Relaxed crystal structures

ScCo3P2 (C2/m), relaxed in r2SCAN:
{"group": "C2/m", "cell": {"a": 14.491, "b": 3.542, "c": 8.845, "beta": 107.35}, "sites": [["Sc", "2a", 0, 0, 0], ["Sc", "4i", 0.1552, 0, 0.6948], ["Co", "2d", 0, 0.5, 0.5], ["Co", "4i", 0.0428, 0, 0.3311], ["Co", "4i", 0.2175, 0, 0.3928], ["Co", "4i", 0.3216, 0, 0.0362], ["Co", "4i", 0.3776, 0, 0.7934], ["P", "4i", 0.1979, 0, 0.1325], ["P", "4i", 0.3608, 0, 0.5437], ["P", "4i", 0.4616, 0, 0.2185]]}

Mn2Co2GeSi (Pmc21), relaxed in r2SCAN:
{"group": "Pmc2_1", "cell": {"a": 3.76, "b": 6.835, "c": 5.83}, "sites": [["Mn", "2a", 0, 0.0569, 0], ["Mn", "2b", 0.5, 0.4347, 0.0339], ["Co", "2a", 0, 0.3004, 0.3429], ["Co", "2b", 0.5, 0.1853, 0.6662], ["Ge", "2a", 0, 0.3684, 0.7394], ["Si", "2b", 0.5, 0.126, 0.2867]]}

CrCoP (Pnma), relaxed in r2SCAN:
{"group": "Pnma", "cell": {"a": 5.858, "b": 3.733, "c": 6.784}, "sites": [["Co", "4c", -0.0015, 0.25, 0.1513], ["Cr", "4c", 0.1203, 0.25, 0.5534], ["P", "4c", 0.2211, 0.25, 0.8785]]}

YMnCo3B (P6/mmm), relaxed in r2SCAN:
{"group": "P6/mmm", "cell": {"a": 5.094, "c": 6.908}, "sites": [["Y", "1a", 0, 0, 0], ["Y", "1b", 0, 0, 0.5], ["Mn", "2c", "1/3", "2/3", 0], ["Co", "6i", 0.5, 0, 0.294], ["B", "2d", "1/3", "2/3", 0.5]]}

YFe2Co2B (Cmmm), relaxed in r2SCAN:
{"group": "Cmmm", "cell": {"a": 5.107, "b": 8.704, "c": 6.968}, "sites": [["Y", "2a", 0, 0, 0], ["Y", "2d", 0, 0, 0.5], ["Co", "4i", 0, 0.3363, 0], ["Co", "4l", 0, 0.5, 0.2879], ["Fe", "8m", 0.25, 0.25, 0.2811], ["B", "4j", 0, 0.3329, 0.5]]}
